Relaxed structures: Pnma SrZnO2(101) on P63mc CdS(10-10)

2 cells of SrZnO2(101) on 3 of CdS(10-10), with [010] along [0001]; the film is strained by +1.4% and −2.1% in the plane and +0.6% along its normal. The learned potential PET-MAD placed the film on the substrate, for up to three pairs of terminations. DFT then relaxed up to 6 Å on each side of the interface, with the rest of the substrate held and the rest of the film rigid, and the same atoms of each slab alone.

The strained slab of Pnma SrZnO2(101) alone (64 O, 32 Sr and 32 Zn atoms), relaxed in r2SCAN+rVV10:
128
Lattice="0 6.7608 0 -12.4477 0 0 0 0 33.6" pbc="T T F"
Zn -11.315 1.278 7.027
Zn -11.315 4.658 7.027
O -12.191 2.968 7.454
O -12.191 6.348 7.454
O -9.576 1.278 7.612
Sr -4.811 1.275 7.626
O -9.575 4.658 7.612
Sr -4.811 4.656 7.626
O -6.653 2.966 7.986
O -3.151 2.966 7.991
O -6.653 6.346 7.986
O -3.151 6.346 7.991
Zn -7.757 1.276 8.086
Zn -7.757 4.656 8.086
Sr -1.341 1.276 8.679
Sr -1.341 4.657 8.678
Sr -10.054 2.968 9.385
Sr -10.054 6.348 9.385
Zn -3.639 2.965 9.941
Zn -3.639 6.346 9.941
O -8.3 1.276 10.113
O -4.663 1.275 10.141
O -8.3 4.657 10.113
O -4.663 4.655 10.141
O -11.693 1.277 10.477
O -11.693 4.657 10.477
O -1.852 2.967 10.618
O -1.852 6.348 10.618
Sr -6.505 2.966 10.745
Sr -6.505 6.346 10.745
Zn -12.395 2.967 11.237
Zn -12.395 6.348 11.237
Zn -8.825 1.278 11.99
Zn -8.825 4.658 11.99
Sr -2.283 1.28 12.518
Sr -2.283 4.66 12.518
O -6.915 1.278 12.609
O -6.915 4.659 12.609
O -9.549 2.969 12.75
O -9.549 6.349 12.75
O -0.419 2.966 13.136
O -0.419 6.346 13.136
O -4.13 2.946 13.177
O -4.13 6.327 13.177
Zn -5.139 1.253 13.368
Zn -5.139 4.634 13.368
Sr -11.112 1.271 13.925
Sr -11.112 4.651 13.925
Sr -7.524 2.963 14.496
Sr -7.524 6.343 14.496
Zn -1.05 2.983 15.055
Zn -1.05 6.363 15.055
O -2.058 1.289 15.243
O -2.058 4.67 15.243
O -5.769 1.269 15.287
O -5.769 4.649 15.287
O -9.085 1.267 15.677
O -9.085 4.647 15.677
O -11.719 2.962 15.811
O -11.719 6.342 15.811
Sr -3.904 2.955 15.905
Sr -3.904 6.335 15.905
Zn -9.807 2.955 16.433
Zn -9.807 6.336 16.433
Zn -6.247 1.281 17.174
Zn -6.247 4.661 17.174
Sr -12.148 1.28 17.702
Sr -12.148 4.66 17.702
O -4.332 1.278 17.793
O -4.332 4.659 17.793
O -6.966 2.969 17.934
O -6.966 6.349 17.934
O -10.284 2.966 18.32
O -10.284 6.346 18.32
O -1.547 2.946 18.361
O -1.547 6.327 18.361
Zn -2.556 1.253 18.552
Zn -2.556 4.634 18.552
Sr -8.529 1.271 19.11
Sr -8.529 4.651 19.11
Sr -4.941 2.963 19.68
Sr -4.941 6.343 19.68
Zn -10.915 2.983 20.239
Zn -10.915 6.363 20.239
O -11.923 1.289 20.428
O -11.923 4.67 20.428
O -3.186 1.269 20.471
O -3.186 4.649 20.471
O -6.502 1.267 20.862
O -6.502 4.647 20.862
O -9.137 2.962 20.995
O -9.137 6.342 20.995
Sr -1.321 2.955 21.089
Sr -1.321 6.335 21.089
Zn -7.224 2.955 21.617
Zn -7.224 6.336 21.617
Zn -3.653 1.268 22.375
Zn -3.653 4.648 22.375
Sr -9.538 1.271 22.868
Sr -9.538 4.651 22.868
O -1.747 1.268 22.979
O -1.747 4.648 22.979
O -4.364 2.958 23.118
O -4.364 6.338 23.118
O -11.394 2.961 23.45
O -11.394 6.341 23.45
O -7.754 2.96 23.486
O -7.754 6.34 23.486
Zn -12.413 1.271 23.664
Zn -12.413 4.652 23.664
Sr -6.002 1.268 24.232
Sr -6.002 4.648 24.232
Sr -2.256 2.96 24.938
Sr -2.256 6.34 24.938
Zn -8.298 2.961 25.52
Zn -8.298 6.341 25.52
O -9.393 1.27 25.614
O -0.445 1.27 25.612
O -9.393 4.651 25.614
O -0.445 4.65 25.612
Sr -11.239 2.961 25.995
O -6.485 2.956 25.999
Sr -11.239 6.341 25.995
O -6.485 6.336 25.999
O -3.854 1.273 26.152
O -3.854 4.653 26.152
Zn -4.735 2.964 26.569
Zn -4.735 6.344 26.569

The interface (36 Cd, 64 O, 36 S, 32 Sr and 32 Zn atoms), relaxed in r2SCAN+rVV10:
200
Lattice="0 6.7608 0 -12.4477 0 0 0 0 53.76" pbc="T T F"
S -10.373 4.019 6.646
S -6.224 4.019 6.646
S -2.075 4.019 6.646
Cd -10.37 6.305 7.397
Cd -6.221 6.305 7.397
Cd -2.071 6.305 7.397
Cd -8.298 3.365 7.886
Cd -4.149 3.365 7.886
Cd 0 3.365 7.886
S -12.446 0.775 8.034
S -8.297 0.775 8.034
S -4.147 0.775 8.034
S -8.298 4.176 10.351
S -4.149 4.176 10.351
S 0 4.176 10.351
Cd -8.298 6.713 10.454
Cd -4.149 6.713 10.454
Cd 0 6.713 10.454
S -10.373 0.842 11.578
S -6.224 0.842 11.578
S -2.075 0.842 11.578
Cd -10.373 3.383 11.578
Cd -6.224 3.383 11.578
Cd -2.075 3.383 11.578
Cd -10.373 0.003 13.973
Cd -6.224 0.003 13.973
Cd -2.075 0.003 13.973
S -10.373 4.223 13.973
S -6.224 4.223 13.973
S -2.075 4.223 13.973
S -8.299 0.842 15.171
S -4.149 0.842 15.171
S 0 0.842 15.171
Cd -8.299 3.383 15.171
Cd -4.149 3.383 15.171
Cd 0 3.383 15.171
Cd -8.299 0.003 17.567
Cd -4.149 0.003 17.567
Cd 0 0.003 17.567
S -8.299 4.223 17.567
S -4.149 4.223 17.567
S 0 4.223 17.567
S -10.373 0.842 18.764
S -6.224 0.842 18.764
S -2.075 0.842 18.764
Cd -10.373 3.383 18.764
Cd -6.224 3.383 18.764
Cd -2.075 3.383 18.764
Cd -10.373 0.003 21.16
Cd -6.224 0.003 21.16
Cd -2.075 0.003 21.16
S -10.373 4.223 21.16
S -6.224 4.223 21.16
S -2.075 4.223 21.16
S -8.3 0.933 22.221
S -4.143 0.897 22.242
Cd -4.146 3.413 22.291
S -12.436 0.795 22.382
Cd -8.316 3.474 22.423
Cd -12.425 3.349 22.467
Cd -8.4 0.054 24.534
Cd -4.149 0.103 24.608
S -4.266 4.34 24.675
S -8.512 4.263 24.838
Cd -12.242 6.63 24.769
S -0.027 4.098 24.974
Cd -6.333 3.293 25.52
S -1.994 0.805 25.66
S -6.245 0.859 25.683
Cd -2.298 3.307 25.734
S -10.324 0.812 26.008
Cd -11.629 2.986 27.159
Sr -8.351 4.956 27.739
Zn -1.789 1.213 27.928
Sr -8.209 1.459 27.901
O -2.837 3.163 27.991
O -6.617 3.261 28.196
Zn -1.871 4.848 28.262
O -6.609 6.465 28.417
O -0.125 1.568 28.747
O -9.925 3.163 28.706
O -0.078 4.652 28.692
O -2.821 6.464 28.664
Sr -4.735 1.421 28.839
Sr -4.778 4.858 28.898
O -9.669 6.503 29.182
Zn -10.72 1.355 29.392
Zn -10.727 4.888 29.417
Zn -7.026 3.192 30.17
Zn -7.092 6.501 30.26
O -5.115 3.122 30.695
Sr -0.537 3.122 30.716
Sr -0.597 6.529 30.66
O -5.17 6.529 30.812
O -7.777 1.51 30.885
O -7.774 4.797 31.009
O -11.188 1.456 31.294
O -11.202 4.824 31.303
O -2.375 4.81 31.345
O -2.372 1.447 31.389
Zn -3.39 6.511 31.515
Zn -3.383 3.127 31.552
Sr -9.425 6.518 32.024
Sr -9.391 3.137 32.084
Sr -5.802 1.444 32.658
Sr -5.798 4.829 32.69
Zn -11.787 1.462 33.211
Zn -11.787 4.843 33.211
O -4.058 3.129 33.443
O -0.347 3.149 33.399
O -4.058 6.509 33.443
O -0.347 6.529 33.399
O -7.374 3.127 33.833
O -7.374 6.507 33.833
O -10.008 1.441 33.967
O -10.008 4.822 33.967
Sr -2.193 1.434 34.06
Sr -2.193 4.815 34.06
Zn -8.096 1.435 34.589
Zn -8.096 4.815 34.589
Zn -4.536 3.141 35.33
Zn -4.536 6.521 35.33
Sr -10.437 3.14 35.858
O -2.621 3.138 35.949
Sr -10.437 6.52 35.858
O -2.621 6.519 35.949
O -5.255 1.448 36.09
O -5.255 4.828 36.09
O -12.284 1.426 36.517
O -8.573 1.445 36.476
O -12.284 4.806 36.517
O -8.573 4.826 36.476
Zn -0.845 3.113 36.708
Zn -0.845 6.494 36.708
Sr -6.818 3.131 37.266
Sr -6.818 6.511 37.266
Sr -3.23 1.442 37.836
Sr -3.23 4.823 37.836
Zn -9.204 1.462 38.395
Zn -9.204 4.843 38.395
O -10.212 3.149 38.583
O -1.475 3.129 38.627
O -10.212 6.529 38.583
O -1.475 6.509 38.627
O -4.791 3.127 39.017
O -4.791 6.507 39.017
Sr -12.058 1.434 39.245
O -7.426 1.441 39.151
Sr -12.058 4.815 39.245
O -7.426 4.822 39.151
Zn -5.513 1.435 39.773
Zn -5.513 4.815 39.773
Zn -1.953 3.141 40.514
Zn -1.953 6.521 40.514
Sr -7.854 3.14 41.042
Sr -7.854 6.52 41.042
O -0.039 3.138 41.133
O -0.039 6.519 41.133
O -2.673 1.448 41.274
O -2.673 4.828 41.274
O -9.701 1.426 41.702
O -5.991 1.445 41.66
O -9.701 4.806 41.702
O -5.991 4.826 41.66
Zn -10.71 3.113 41.892
Zn -10.71 6.494 41.892
Sr -4.258 3.132 42.427
Sr -4.258 6.512 42.427
Sr -0.606 1.436 43.093
Sr -0.606 4.816 43.093
Zn -6.651 1.441 43.564
Zn -6.651 4.822 43.564
O -7.609 3.13 43.726
O -7.609 6.511 43.726
O -11.35 3.124 43.804
O -11.35 6.504 43.804
O -4.88 1.441 44.318
O -2.258 3.13 44.265
O -4.88 4.821 44.318
O -2.258 6.51 44.265
Sr -9.484 1.434 44.394
Sr -9.484 4.814 44.394
Zn -3.023 1.44 44.893
Zn -3.023 4.82 44.893
Zn -11.628 3.126 45.81
Zn -11.628 6.507 45.81
O -9.772 3.123 46.161
Sr -5.285 3.13 46.222
O -9.772 6.503 46.161
Sr -5.285 6.51 46.222
O -0.188 1.437 46.258
O -0.188 4.817 46.258
O -3.426 1.438 46.825
O -3.426 4.818 46.825
O -7.097 1.441 46.862
Zn -8.113 3.134 46.917
O -7.097 4.821 46.862
Zn -8.113 6.514 46.917
Sr -1.74 3.128 47.1
Sr -1.74 6.508 47.1

The strained slab of Pnma SrZnO2(101) alone (64 O, 32 Sr and 32 Zn atoms), relaxed in r2SCAN+rVV10:
128
Lattice="0 6.7608 0 -12.4477 0 0 0 0 33.6" pbc="T T F"
Sr -8.294 1.444 7.304
Sr -8.293 4.824 7.31
Zn -1.935 1.443 7.426
Zn -1.935 4.823 7.426
O -6.601 3.133 7.532
O -2.95 3.133 7.455
O -6.601 6.515 7.532
O -2.95 6.514 7.455
Sr -4.748 1.442 8.14
O -9.873 3.135 8.062
Sr -4.748 4.823 8.142
O -9.873 6.516 8.062
O -0.286 1.446 8.197
O -0.287 4.827 8.197
Zn -10.875 1.446 8.53
Zn -10.876 4.826 8.53
Zn -6.996 3.131 9.472
Zn -6.996 6.514 9.472
O -5.144 3.131 10.032
Sr -0.558 3.137 9.971
O -5.144 6.511 10.032
Sr -0.558 6.517 9.971
O -7.789 1.442 10.076
O -7.788 4.823 10.073
O -11.133 1.448 10.538
O -11.133 4.828 10.538
O -2.422 1.44 10.623
O -2.422 4.821 10.623
Zn -3.381 3.13 10.8
Zn -3.381 6.511 10.8
Sr -9.428 3.135 11.26
Sr -9.428 6.516 11.26
Sr -5.783 1.439 11.946
Sr -5.783 4.819 11.945
Zn -11.776 1.458 12.457
Zn -11.776 4.839 12.457
O -0.337 3.145 12.645
O -0.337 6.526 12.645
O -4.047 3.125 12.689
O -4.047 6.505 12.689
O -7.363 3.123 13.079
O -7.363 6.503 13.079
O -9.998 1.438 13.213
O -9.998 4.818 13.213
Sr -2.182 1.43 13.306
Sr -2.182 4.811 13.306
Zn -8.085 1.431 13.835
Zn -8.085 4.811 13.835
Zn -4.525 3.137 14.576
Zn -4.525 6.517 14.576
Sr -10.427 3.136 15.104
Sr -10.427 6.516 15.104
O -2.611 3.134 15.195
O -2.611 6.515 15.195
O -5.245 1.444 15.336
O -5.245 4.824 15.336
O -8.563 1.441 15.722
O -8.563 4.822 15.722
O -12.273 1.422 15.763
O -12.273 4.802 15.763
Zn -0.834 3.109 15.954
Zn -0.834 6.49 15.954
Sr -6.808 3.127 16.512
Sr -6.808 6.507 16.512
Sr -3.219 1.438 17.082
Sr -3.219 4.819 17.082
Zn -9.193 1.458 17.641
Zn -9.193 4.839 17.641
O -10.201 3.145 17.83
O -10.201 6.526 17.83
O -1.465 3.125 17.873
O -1.465 6.505 17.873
O -4.78 3.123 18.264
O -4.78 6.503 18.264
O -7.415 1.438 18.397
O -7.415 4.818 18.397
Sr -12.047 1.43 18.491
Sr -12.047 4.811 18.491
Zn -5.503 1.431 19.019
Zn -5.503 4.811 19.019
Zn -1.942 3.137 19.76
Zn -1.942 6.517 19.76
Sr -7.844 3.136 20.289
Sr -7.844 6.516 20.289
O -0.028 3.134 20.379
O -0.028 6.515 20.379
O -2.662 1.444 20.52
O -2.662 4.824 20.52
O -9.69 1.422 20.948
O -5.98 1.441 20.907
O -9.69 4.802 20.948
O -5.98 4.822 20.907
Zn -10.699 3.109 21.139
Zn -10.699 6.49 21.139
Sr -4.247 3.128 21.674
Sr -4.247 6.508 21.674
Sr -0.596 1.432 22.34
Sr -0.596 4.812 22.34
Zn -6.64 1.437 22.81
Zn -6.64 4.818 22.81
O -11.339 3.12 23.05
O -7.598 3.126 22.972
O -11.339 6.501 23.05
O -7.598 6.507 22.972
O -2.247 3.126 23.511
O -2.247 6.506 23.511
Sr -9.473 1.43 23.64
O -4.87 1.437 23.564
Sr -9.473 4.81 23.64
O -4.87 4.817 23.564
Zn -3.012 1.436 24.139
Zn -3.012 4.816 24.139
Zn -11.617 3.123 25.057
Zn -11.617 6.503 25.057
O -9.762 3.119 25.407
O -9.762 6.499 25.407
O -0.177 1.433 25.505
Sr -5.275 3.126 25.469
O -0.177 4.813 25.505
Sr -5.275 6.506 25.469
O -7.086 1.437 26.108
O -3.416 1.434 26.071
O -7.086 4.817 26.108
O -3.416 4.814 26.071
Zn -8.102 3.13 26.163
Zn -8.102 6.51 26.163
Sr -1.729 3.124 26.346
Sr -1.729 6.505 26.346
